Relaxed structures from a DFT study of S at the Σ7 (321)[-111] symmetric tilt grain boundary in bcc Mo

They can include metastable forms and reference structures, such as a clean host or a free molecule. Learned potentials proposed many of the starting structures, and made any amorphous part.

A periodic cell (Mo150S), relaxed in r2SCAN with the first 20 atoms held:
151
Lattice="7.2764 6.8065 0 -6.3669 6.8065 0 0 0 25.7458" pbc="T T T"
Mo -0.894 1.156 0.536
Mo -4.533 7.961 0.536
Mo -1.804 7.962 0.536
Mo 0.925 7.962 0.536
Mo 3.654 7.962 0.536
Mo -1.869 3.673 0.943
Mo 0.859 3.672 0.943
Mo 3.588 3.673 0.943
Mo -0.05 10.479 0.943
Mo 2.678 10.479 0.943
Mo 0.036 1.312 23.963
Mo -3.602 8.119 23.963
Mo -0.873 8.119 23.963
Mo 1.855 8.119 23.963
Mo 4.584 8.119 23.963
Mo -2.767 5.698 24.999
Mo -0.039 5.698 24.999
Mo 2.69 5.698 24.999
Mo 5.419 5.698 24.999
Mo 1.78 12.504 24.999
Mo -5.478 6.031 2.036
Mo -2.748 6.033 2.035
Mo -0.017 6.031 2.033
Mo 2.712 6.029 2.033
Mo 5.438 6.028 2.034
Mo -0.026 1.74 2.878
Mo -3.663 8.548 2.878
Mo -0.936 8.547 2.881
Mo 1.792 8.543 2.883
Mo 4.519 8.544 2.879
Mo -3.654 4.13 3.614
Mo -0.927 4.13 3.615
Mo 1.803 4.132 3.618
Mo -1.836 10.936 3.625
Mo 0.892 10.937 3.622
Mo -4.586 6.584 4.513
Mo -1.854 6.584 4.511
Mo 0.874 6.582 4.513
Mo 3.601 6.578 4.517
Mo 6.326 6.583 4.515
Mo -1.855 2.228 5.343
Mo 0.876 2.232 5.339
Mo -2.763 9.041 5.351
Mo -0.037 9.035 5.356
Mo 2.689 9.035 5.351
Mo -2.758 4.662 6.15
Mo -0.025 4.662 6.158
Mo 2.702 4.657 6.171
Mo -0.937 11.462 6.172
Mo 1.784 11.465 6.152
Mo -0.036 0.307 7.014
Mo -3.675 7.125 7.006
Mo -0.933 7.125 7.017
Mo 1.785 7.109 7.026
Mo 4.513 7.104 7.021
Mo -0.929 2.743 7.844
Mo 1.777 2.756 7.888
Mo 3.587 9.546 7.854
Mo -1.851 9.562 7.903
Mo 0.873 9.56 7.913
Mo -4.594 5.172 8.623
Mo -1.851 5.188 8.615
Mo 0.88 5.16 8.667
Mo 3.613 5.154 8.67
Mo -0.021 11.957 8.671
Mo 0.861 0.872 9.519
Mo 2.692 7.645 9.538
Mo 5.426 7.627 9.513
Mo -2.756 7.695 9.501
Mo -0.006 7.672 9.537
Mo -2.749 3.204 10.257
Mo -0.034 3.232 10.504
Mo 2.716 3.222 10.545
Mo -0.883 10.032 10.57
Mo 1.837 10.047 10.624
Mo -0.966 5.665 10.992
Mo 1.757 5.655 11.047
Mo 4.481 5.661 11.044
Mo -3.718 5.781 10.964
Mo 0.841 12.498 11.036
Mo -0.951 1.251 12.141
Mo -1.741 8.014 12.077
Mo -4.617 8.061 12.102
Mo 0.958 7.952 12.172
Mo 3.666 8.001 12.182
Mo -2.715 4.194 12.61
S -3.12 6.448 13.329
Mo 1.85 12.264 13.32
Mo -0.037 5.442 13.363
Mo 2.693 5.522 13.364
Mo 5.471 5.529 13.352
Mo -2.72 9.884 13.892
Mo -0.018 9.852 13.893
Mo 0.961 3.045 13.958
Mo 2.661 9.774 14.057
Mo -1.705 2.853 14.267
Mo 0.918 7.445 14.941
Mo -1.725 7.478 14.947
Mo 3.635 7.434 14.965
Mo 6.421 7.393 14.967
Mo -4.554 7.511 14.977
Mo -3.59 5 15.731
Mo -0.884 5.003 15.798
Mo 1.835 5.008 15.792
Mo 4.568 5.009 15.765
Mo 0.939 11.818 15.779
Mo -0.9 9.433 16.548
Mo 0.052 2.597 16.627
Mo 2.757 2.621 16.557
Mo 1.806 9.42 16.566
Mo 4.546 9.395 16.626
Mo -5.424 6.985 17.449
Mo -2.708 6.991 17.424
Mo 0.024 6.997 17.439
Mo 2.744 6.983 17.445
Mo 5.48 6.983 17.456
Mo -1.795 4.568 18.273
Mo 0.934 4.566 18.278
Mo 3.663 4.566 18.273
Mo 0.023 11.374 18.27
Mo 2.763 11.376 18.254
Mo -0.891 2.153 19.11
Mo 1.845 2.154 19.106
Mo -1.806 8.963 19.088
Mo 0.918 8.968 19.087
Mo 3.645 8.966 19.1
Mo -3.618 6.529 19.943
Mo -0.895 6.533 19.942
Mo 1.833 6.532 19.948
Mo 0.929 13.331 19.945
Mo 4.56 6.529 19.952
Mo -2.714 4.12 20.814
Mo 0.016 4.118 20.817
Mo 2.747 4.118 20.818
Mo -0.893 10.925 20.815
Mo 1.833 10.926 20.819
Mo 0.921 1.713 21.588
Mo -2.717 8.521 21.586
Mo 0.008 8.521 21.583
Mo 2.735 8.522 21.584
Mo 5.466 8.522 21.589
Mo -4.546 6.069 22.452
Mo -1.819 6.069 22.454
Mo 0.909 6.07 22.453
Mo 3.639 6.069 22.455
Mo 6.368 6.069 22.454
Mo -0.913 3.709 23.426
Mo 1.814 3.71 23.427
Mo -1.822 10.514 23.426
Mo 0.908 10.516 23.423
Mo 3.636 10.516 23.428

A slab (Mo150S), relaxed in r2SCAN with the first 20 atoms held:
151
Lattice="7.2764 6.8065 0 -6.3669 6.8065 0 0 0 37.22" pbc="T T F"
Mo 0.014 1.483 17.141
Mo -3.624 8.29 17.141
Mo -0.895 8.29 17.141
Mo 1.833 8.29 17.141
Mo 4.562 8.29 17.141
Mo -2.746 5.765 18.059
Mo -0.018 5.765 18.059
Mo 2.711 5.765 18.059
Mo 5.44 5.765 18.059
Mo 1.801 12.571 18.059
Mo -0.871 1.008 19.441
Mo -4.51 7.814 19.441
Mo -1.781 7.814 19.441
Mo 0.948 7.814 19.441
Mo 3.676 7.814 19.441
Mo -1.858 3.556 19.504
Mo 0.871 3.555 19.504
Mo 3.599 3.556 19.504
Mo -0.039 10.362 19.504
Mo 2.69 10.362 19.504
Mo -2.734 5.774 6.503
Mo -0.006 5.774 6.503
Mo 2.723 5.774 6.503
Mo 5.452 5.774 6.503
Mo 1.813 12.581 6.503
Mo -1.853 3.375 7.245
Mo 0.876 3.375 7.245
Mo 3.605 3.375 7.245
Mo -0.033 10.181 7.245
Mo 2.695 10.181 7.245
Mo -4.537 7.757 7.955
Mo -1.808 7.757 7.955
Mo 0.921 7.757 7.955
Mo 3.649 7.757 7.955
Mo 6.378 7.757 7.955
Mo -3.6 5.328 8.82
Mo -0.872 5.328 8.82
Mo 1.857 5.328 8.82
Mo 4.586 5.328 8.82
Mo 0.947 12.135 8.82
Mo -2.687 2.897 9.653
Mo 0.042 2.897 9.653
Mo 2.77 2.897 9.653
Mo -0.868 9.704 9.653
Mo 1.861 9.704 9.653
Mo -5.423 7.271 10.501
Mo -2.695 7.271 10.501
Mo 0.034 7.271 10.501
Mo 2.762 7.271 10.501
Mo 5.491 7.271 10.501
Mo -1.807 4.832 11.369
Mo 0.922 4.832 11.369
Mo 3.651 4.832 11.369
Mo 0.012 11.638 11.369
Mo 2.741 11.638 11.369
Mo -0.898 2.402 12.2
Mo 1.83 2.402 12.2
Mo -1.808 9.209 12.2
Mo 0.921 9.209 12.2
Mo 3.649 9.209 12.2
Mo -3.63 6.78 13.039
Mo -0.901 6.78 13.039
Mo 1.827 6.78 13.039
Mo 4.556 6.78 13.039
Mo 0.918 13.586 13.039
Mo -2.714 4.347 13.892
Mo 0.015 4.347 13.892
Mo 2.744 4.347 13.892
Mo -0.895 11.154 13.892
Mo 1.834 11.154 13.892
Mo 0.92 1.928 14.705
Mo -2.718 8.734 14.705
Mo 0.011 8.734 14.705
Mo 2.739 8.734 14.705
Mo 5.468 8.734 14.705
Mo -4.546 6.285 15.543
Mo -1.817 6.285 15.543
Mo 0.912 6.285 15.542
Mo 3.64 6.285 15.543
Mo 6.369 6.285 15.542
Mo -0.895 3.864 16.474
Mo 1.834 3.864 16.474
Mo -1.804 10.671 16.474
Mo 0.925 10.67 16.474
Mo 3.653 10.671 16.474
Mo -2.75 5.81 20.867
Mo -0.02 5.809 20.866
Mo 2.708 5.81 20.867
Mo 5.436 5.81 20.868
Mo 1.799 12.617 20.868
Mo 0.007 1.531 21.751
Mo -3.632 8.338 21.753
Mo -0.905 8.337 21.75
Mo 1.823 8.337 21.752
Mo 4.553 8.339 21.753
Mo -3.628 3.906 22.438
Mo -0.9 3.906 22.442
Mo 1.829 3.906 22.441
Mo -1.809 10.713 22.439
Mo 0.919 10.713 22.436
Mo -4.561 6.332 23.367
Mo -1.833 6.331 23.367
Mo 0.894 6.331 23.366
Mo 3.625 6.33 23.365
Mo 6.352 6.335 23.366
Mo -1.825 1.97 24.185
Mo 0.9 1.971 24.194
Mo -2.74 8.777 24.193
Mo -0.013 8.776 24.188
Mo 2.719 8.778 24.191
Mo -2.731 4.388 25.01
Mo -0.006 4.383 25.012
Mo 2.724 4.386 25.008
Mo -0.91 11.192 25.003
Mo 1.812 11.198 24.999
Mo -0.006 0.015 25.862
Mo -3.646 6.818 25.862
Mo -0.917 6.819 25.863
Mo 1.813 6.814 25.854
Mo 4.541 6.82 25.863
Mo -0.896 2.454 26.734
Mo 1.831 2.453 26.729
Mo -1.809 9.262 26.719
Mo 0.925 9.259 26.718
Mo 3.645 9.255 26.697
Mo -4.521 4.881 27.572
Mo -1.791 4.883 27.571
Mo 0.925 4.889 27.575
Mo 3.664 4.878 27.563
Mo 0.025 11.682 27.563
Mo -5.436 7.299 28.411
Mo -2.7 7.307 28.412
Mo 0.023 7.341 28.383
Mo 2.746 7.315 28.404
Mo 5.479 7.307 28.398
Mo 4.507 9.727 29.231
Mo 0.042 2.943 29.284
Mo 2.727 2.934 29.276
Mo -0.921 9.742 29.27
Mo 1.814 9.75 29.263
Mo -3.728 5.38 30.011
Mo -0.967 5.363 30.042
Mo 1.793 5.383 29.965
Mo 4.513 5.368 29.981
Mo 0.866 12.126 29.99
Mo -4.563 7.725 30.731
Mo 3.553 7.732 30.746
Mo -1.827 7.755 30.726
Mo 0.892 7.758 30.713
Mo 6.358 7.771 30.721
S -1.444 3.327 31.327

A slab (Mo150S), relaxed in r2SCAN with the first 20 atoms held:
151
Lattice="7.2764 6.8065 0 -6.3669 6.8065 0 0 0 37.22" pbc="T T F"
Mo 0.014 1.483 17.141
Mo -3.624 8.29 17.141
Mo -0.895 8.29 17.141
Mo 1.833 8.29 17.141
Mo 4.562 8.29 17.141
Mo -2.746 5.765 18.059
Mo -0.018 5.765 18.059
Mo 2.711 5.765 18.059
Mo 5.44 5.765 18.059
Mo 1.801 12.571 18.059
Mo -0.871 1.008 19.441
Mo -4.51 7.814 19.441
Mo -1.781 7.814 19.441
Mo 0.948 7.814 19.441
Mo 3.676 7.814 19.441
Mo -1.858 3.556 19.504
Mo 0.871 3.555 19.504
Mo 3.599 3.556 19.504
Mo -0.039 10.362 19.504
Mo 2.69 10.362 19.504
Mo -2.734 5.773 6.504
Mo -0.005 5.773 6.504
Mo 2.723 5.773 6.504
Mo 5.452 5.773 6.504
Mo 1.814 12.58 6.504
Mo -1.852 3.374 7.246
Mo 0.876 3.374 7.246
Mo 3.605 3.374 7.246
Mo -0.033 10.181 7.246
Mo 2.695 10.181 7.246
Mo -4.537 7.756 7.955
Mo -1.808 7.756 7.955
Mo 0.921 7.756 7.955
Mo 3.649 7.756 7.955
Mo 6.378 7.756 7.955
Mo -3.6 5.328 8.821
Mo -0.872 5.328 8.821
Mo 1.857 5.328 8.821
Mo 4.586 5.328 8.821
Mo 0.947 12.134 8.821
Mo -2.687 2.897 9.653
Mo 0.041 2.897 9.653
Mo 2.77 2.897 9.653
Mo -0.868 9.703 9.653
Mo 1.861 9.703 9.653
Mo -5.424 7.27 10.501
Mo -2.695 7.27 10.501
Mo 0.034 7.27 10.501
Mo 2.762 7.27 10.501
Mo 5.491 7.27 10.501
Mo -1.807 4.831 11.369
Mo 0.922 4.831 11.369
Mo 3.651 4.831 11.369
Mo 0.012 11.638 11.369
Mo 2.741 11.638 11.369
Mo -0.898 2.402 12.2
Mo 1.83 2.402 12.2
Mo -1.808 9.208 12.2
Mo 0.921 9.208 12.2
Mo 3.649 9.208 12.2
Mo -3.63 6.779 13.039
Mo -0.901 6.779 13.039
Mo 1.827 6.779 13.039
Mo 4.556 6.779 13.039
Mo 0.918 13.586 13.039
Mo -2.714 4.347 13.892
Mo 0.015 4.347 13.892
Mo 2.743 4.347 13.892
Mo -0.895 11.153 13.892
Mo 1.834 11.153 13.892
Mo 0.92 1.927 14.705
Mo -2.718 8.734 14.705
Mo 0.01 8.734 14.705
Mo 2.739 8.734 14.705
Mo 5.468 8.734 14.705
Mo -4.545 6.285 15.543
Mo -1.817 6.285 15.543
Mo 0.912 6.285 15.543
Mo 3.64 6.285 15.543
Mo 6.369 6.285 15.543
Mo -0.895 3.864 16.473
Mo 1.834 3.864 16.474
Mo -1.804 10.671 16.474
Mo 0.924 10.67 16.473
Mo 3.653 10.671 16.474
Mo -2.751 5.812 20.866
Mo -0.024 5.811 20.868
Mo 2.705 5.81 20.866
Mo 5.434 5.811 20.867
Mo 1.795 12.618 20.866
Mo 0.002 1.534 21.75
Mo -3.635 8.339 21.752
Mo -0.906 8.339 21.752
Mo 1.822 8.338 21.752
Mo 4.549 8.338 21.752
Mo -3.633 3.908 22.436
Mo -0.905 3.909 22.442
Mo 1.827 3.908 22.439
Mo -1.813 10.715 22.443
Mo 0.915 10.715 22.439
Mo -4.564 6.335 23.363
Mo -1.837 6.335 23.367
Mo 0.893 6.335 23.369
Mo 3.621 6.333 23.367
Mo 6.35 6.334 23.366
Mo -1.834 1.973 24.186
Mo 0.895 1.978 24.188
Mo -2.74 8.779 24.192
Mo -0.015 8.78 24.192
Mo 2.712 8.78 24.192
Mo -2.736 4.396 25.012
Mo -0.004 4.388 25
Mo 2.72 4.389 25.012
Mo -0.917 11.191 25.008
Mo 1.811 11.194 25.005
Mo -0.01 0.011 25.857
Mo -3.651 6.83 25.861
Mo -0.916 6.821 25.866
Mo 1.806 6.819 25.864
Mo 4.536 6.819 25.855
Mo -0.9 2.458 26.714
Mo 1.829 2.459 26.717
Mo -1.804 9.261 26.732
Mo 0.92 9.262 26.73
Mo 3.647 9.261 26.715
Mo -1.802 4.875 27.539
Mo -4.53 4.88 27.567
Mo 0.922 4.888 27.585
Mo 3.655 4.881 27.574
Mo 0.015 11.694 27.563
Mo -5.445 7.321 28.395
Mo -2.722 7.294 28.402
Mo 0.004 7.314 28.424
Mo 2.748 7.32 28.401
Mo 5.476 7.318 28.393
Mo -2.728 2.948 29.25
Mo -0.011 2.946 29.261
Mo 2.721 2.945 29.26
Mo -0.908 9.719 29.29
Mo 1.834 9.772 29.264
Mo -0.96 5.316 30.035
Mo 1.801 5.343 30.006
Mo -3.688 5.38 29.956
Mo 4.497 5.355 29.973
Mo 0.843 12.178 29.976
Mo -4.588 7.786 30.72
Mo 0.977 7.754 30.731
Mo 3.6 7.779 30.716
Mo 6.33 7.764 30.709
Mo -1.959 7.783 30.768
S -0.483 6.457 32.172

A slab (Mo150S), relaxed in r2SCAN with the first 20 atoms held:
151
Lattice="7.2764 6.8065 0 -6.3669 6.8065 0 0 0 37.22" pbc="T T F"
Mo 0.014 1.483 17.141
Mo -3.624 8.29 17.141
Mo -0.895 8.29 17.141
Mo 1.833 8.29 17.141
Mo 4.562 8.29 17.141
Mo -2.746 5.765 18.059
Mo -0.018 5.765 18.059
Mo 2.711 5.765 18.059
Mo 5.44 5.765 18.059
Mo 1.801 12.571 18.059
Mo -0.871 1.008 19.441
Mo -4.51 7.814 19.441
Mo -1.781 7.814 19.441
Mo 0.948 7.814 19.441
Mo 3.676 7.814 19.441
Mo -1.858 3.556 19.504
Mo 0.871 3.555 19.504
Mo 3.599 3.556 19.504
Mo -0.039 10.362 19.504
Mo 2.69 10.362 19.504
Mo -2.735 5.776 6.504
Mo -0.006 5.776 6.504
Mo 2.722 5.776 6.504
Mo 5.451 5.776 6.504
Mo 1.813 12.582 6.504
Mo -1.853 3.376 7.246
Mo 0.876 3.376 7.246
Mo 3.604 3.376 7.246
Mo -0.034 10.183 7.246
Mo 2.695 10.183 7.246
Mo -4.537 7.759 7.955
Mo -1.808 7.758 7.955
Mo 0.92 7.758 7.955
Mo 3.649 7.758 7.955
Mo 6.378 7.758 7.955
Mo -3.601 5.329 8.821
Mo -0.872 5.33 8.821
Mo 1.857 5.33 8.821
Mo 4.585 5.329 8.821
Mo 0.947 12.136 8.821
Mo -2.687 2.898 9.653
Mo 0.041 2.898 9.653
Mo 2.77 2.898 9.653
Mo -0.868 9.705 9.653
Mo 1.86 9.705 9.653
Mo -5.424 7.272 10.501
Mo -2.695 7.271 10.501
Mo 0.034 7.272 10.501
Mo 2.762 7.271 10.501
Mo 5.491 7.271 10.501
Mo -1.807 4.833 11.369
Mo 0.922 4.832 11.369
Mo 3.65 4.833 11.369
Mo 0.012 11.639 11.369
Mo 2.741 11.639 11.369
Mo -0.899 2.403 12.2
Mo 1.83 2.403 12.2
Mo -1.808 9.209 12.2
Mo 0.921 9.21 12.2
Mo 3.649 9.209 12.2
Mo -3.63 6.78 13.039
Mo -0.901 6.78 13.039
Mo 1.827 6.781 13.04
Mo 4.556 6.781 13.039
Mo 0.918 13.587 13.039
Mo -2.714 4.348 13.892
Mo 0.015 4.348 13.892
Mo 2.743 4.348 13.892
Mo -0.895 11.155 13.892
Mo 1.834 11.154 13.892
Mo 0.92 1.928 14.705
Mo -2.718 8.735 14.705
Mo 0.01 8.735 14.705
Mo 2.739 8.735 14.705
Mo 5.468 8.735 14.705
Mo -4.546 6.285 15.542
Mo -1.817 6.286 15.543
Mo 0.912 6.285 15.543
Mo 3.64 6.285 15.543
Mo 6.369 6.285 15.542
Mo -0.895 3.864 16.474
Mo 1.834 3.864 16.474
Mo -1.804 10.671 16.473
Mo 0.924 10.671 16.473
Mo 3.653 10.671 16.473
Mo -2.75 5.81 20.865
Mo -0.021 5.812 20.868
Mo 2.708 5.812 20.871
Mo 5.437 5.808 20.863
Mo 1.796 12.617 20.868
Mo 0.003 1.531 21.751
Mo -3.635 8.338 21.753
Mo -0.906 8.338 21.752
Mo 1.823 8.339 21.751
Mo 4.552 8.339 21.751
Mo -3.631 3.907 22.44
Mo -0.901 3.906 22.439
Mo 1.825 3.904 22.439
Mo -1.812 10.711 22.441
Mo 0.918 10.713 22.438
Mo -4.563 6.331 23.365
Mo -1.835 6.333 23.365
Mo 0.894 6.332 23.364
Mo 3.62 6.33 23.357
Mo 6.347 6.333 23.367
Mo -1.831 1.97 24.19
Mo 0.895 1.972 24.192
Mo -2.744 8.777 24.19
Mo -0.013 8.776 24.19
Mo 2.718 8.775 24.191
Mo -2.737 4.385 25.003
Mo -0.006 4.384 25.006
Mo 2.723 4.386 25.01
Mo -0.917 11.192 25.006
Mo 1.807 11.194 25.005
Mo 0 0.009 25.859
Mo -3.648 6.819 25.861
Mo -0.921 6.816 25.855
Mo 1.812 6.815 25.861
Mo 4.547 6.818 25.872
Mo 1.829 2.45 26.73
Mo -0.9 2.456 26.727
Mo -1.809 9.266 26.725
Mo 0.919 9.264 26.723
Mo 3.642 9.27 26.717
Mo -4.522 4.883 27.568
Mo -1.798 4.878 27.561
Mo 0.931 4.88 27.566
Mo 3.653 4.871 27.563
Mo 0.022 11.687 27.574
Mo -5.475 7.314 28.418
Mo -2.717 7.316 28.397
Mo 0.011 7.314 28.401
Mo 2.735 7.317 28.395
Mo 5.43 7.307 28.357
Mo -0.014 2.909 29.259
Mo 2.722 2.927 29.281
Mo -0.921 9.741 29.269
Mo 1.805 9.732 29.264
Mo 4.555 9.712 29.264
Mo -3.682 5.361 29.969
Mo -0.963 5.35 29.958
Mo 1.755 5.368 29.968
Mo 4.502 5.399 29.961
Mo 0.863 12.185 29.954
Mo -1.852 7.751 30.726
Mo 0.877 7.751 30.71
Mo 3.651 7.766 30.73
Mo -4.524 7.746 30.811
Mo 6.296 7.761 30.839
S 0.427 1.147 32.674

A slab (Mo150S), relaxed in r2SCAN with the first 20 atoms held:
151
Lattice="7.2764 6.8065 0 -6.3669 6.8065 0 0 0 37.22" pbc="T T F"
Mo 0.014 1.483 17.141
Mo -3.624 8.29 17.141
Mo -0.895 8.29 17.141
Mo 1.833 8.29 17.141
Mo 4.562 8.29 17.141
Mo -2.746 5.765 18.059
Mo -0.018 5.765 18.059
Mo 2.711 5.765 18.059
Mo 5.44 5.765 18.059
Mo 1.801 12.571 18.059
Mo -0.871 1.008 19.441
Mo -4.51 7.814 19.441
Mo -1.781 7.814 19.441
Mo 0.948 7.814 19.441
Mo 3.676 7.814 19.441
Mo -1.858 3.556 19.504
Mo 0.871 3.555 19.504
Mo 3.599 3.556 19.504
Mo -0.039 10.362 19.504
Mo 2.69 10.362 19.504
S -1.366 4.474 5.048
Mo -2.846 5.795 6.454
Mo 0.095 5.766 6.493
Mo 2.715 5.793 6.506
Mo 5.449 5.777 6.514
Mo 1.805 12.606 6.502
Mo -1.845 3.332 7.184
Mo 0.918 3.356 7.215
Mo -2.751 10.173 7.248
Mo -0.039 10.189 7.245
Mo 2.704 10.198 7.264
Mo -1.798 7.732 7.934
Mo -0.9 0.961 7.963
Mo -4.534 7.766 7.965
Mo 0.945 7.785 7.96
Mo 3.659 7.767 7.975
Mo -3.608 5.307 8.821
Mo -0.883 5.325 8.801
Mo 1.863 5.33 8.822
Mo 4.591 5.33 8.829
Mo 0.945 12.139 8.829
Mo 0.034 2.904 9.636
Mo 2.768 2.896 9.648
Mo -2.69 2.891 9.682
Mo -0.873 9.709 9.659
Mo 1.858 9.702 9.654
Mo -5.425 7.273 10.505
Mo -2.691 7.27 10.492
Mo 0.033 7.27 10.493
Mo 2.761 7.269 10.507
Mo 5.49 7.273 10.508
Mo -1.802 4.833 11.362
Mo 0.92 4.831 11.364
Mo 3.649 4.831 11.373
Mo 0.013 11.636 11.372
Mo 2.739 11.648 11.368
Mo -0.893 2.403 12.206
Mo 1.83 2.403 12.195
Mo -1.808 9.206 12.199
Mo 0.921 9.208 12.201
Mo 3.651 9.217 12.194
Mo -3.627 6.779 13.038
Mo -0.902 6.78 13.038
Mo 1.826 6.781 13.038
Mo 4.556 6.781 13.043
Mo 0.918 13.59 13.042
Mo -2.715 4.348 13.891
Mo 0.016 4.348 13.89
Mo 2.743 4.347 13.891
Mo -0.895 11.154 13.892
Mo 1.835 11.154 13.895
Mo 0.922 1.927 14.706
Mo -2.718 8.734 14.704
Mo 0.009 8.735 14.705
Mo 2.738 8.733 14.708
Mo 5.466 8.736 14.704
Mo -4.545 6.285 15.543
Mo -1.817 6.285 15.542
Mo 0.911 6.284 15.543
Mo 3.639 6.285 15.542
Mo 6.369 6.285 15.543
Mo -0.895 3.864 16.473
Mo 1.834 3.864 16.473
Mo -1.804 10.671 16.474
Mo 0.924 10.671 16.474
Mo 3.654 10.671 16.475
Mo -2.75 5.81 20.867
Mo -0.021 5.811 20.866
Mo 2.708 5.81 20.867
Mo 5.436 5.811 20.866
Mo 1.798 12.617 20.867
Mo 0.005 1.532 21.752
Mo -3.634 8.339 21.752
Mo -0.905 8.338 21.752
Mo 1.824 8.339 21.752
Mo 4.552 8.339 21.752
Mo -3.629 3.908 22.44
Mo -0.9 3.908 22.44
Mo 1.828 3.908 22.44
Mo -1.81 10.714 22.44
Mo 0.919 10.714 22.44
Mo -4.562 6.333 23.366
Mo -1.834 6.333 23.366
Mo 0.895 6.333 23.366
Mo 3.624 6.333 23.366
Mo 6.352 6.333 23.366
Mo -1.831 1.972 24.19
Mo 0.898 1.972 24.19
Mo -2.741 8.779 24.19
Mo -0.012 8.779 24.19
Mo 2.717 8.779 24.19
Mo -2.734 4.387 25.006
Mo -0.006 4.387 25.006
Mo 2.723 4.387 25.006
Mo -0.915 11.194 25.006
Mo 1.814 11.194 25.006
Mo -0.008 0.013 25.859
Mo -3.646 6.819 25.859
Mo -0.917 6.819 25.859
Mo 1.811 6.819 25.859
Mo 4.54 6.82 25.859
Mo -0.896 2.456 26.721
Mo 1.833 2.456 26.722
Mo -1.806 9.262 26.722
Mo 0.923 9.262 26.722
Mo 3.652 9.262 26.722
Mo -4.525 4.881 27.568
Mo -1.796 4.881 27.568
Mo 0.932 4.881 27.568
Mo 3.661 4.881 27.568
Mo 0.023 11.687 27.568
Mo -5.441 7.316 28.402
Mo -2.712 7.316 28.402
Mo 0.017 7.316 28.402
Mo 2.745 7.316 28.402
Mo 5.474 7.316 28.402
Mo -2.736 2.936 29.27
Mo -0.007 2.936 29.27
Mo 2.722 2.936 29.27
Mo -0.917 9.742 29.27
Mo 1.812 9.742 29.27
Mo -3.696 5.361 29.975
Mo -0.967 5.361 29.975
Mo 1.762 5.361 29.975
Mo 4.49 5.361 29.975
Mo 0.852 12.168 29.975
Mo -4.577 7.759 30.719
Mo -1.848 7.759 30.719
Mo 0.88 7.759 30.719
Mo 3.609 7.759 30.719
Mo 6.338 7.759 30.719
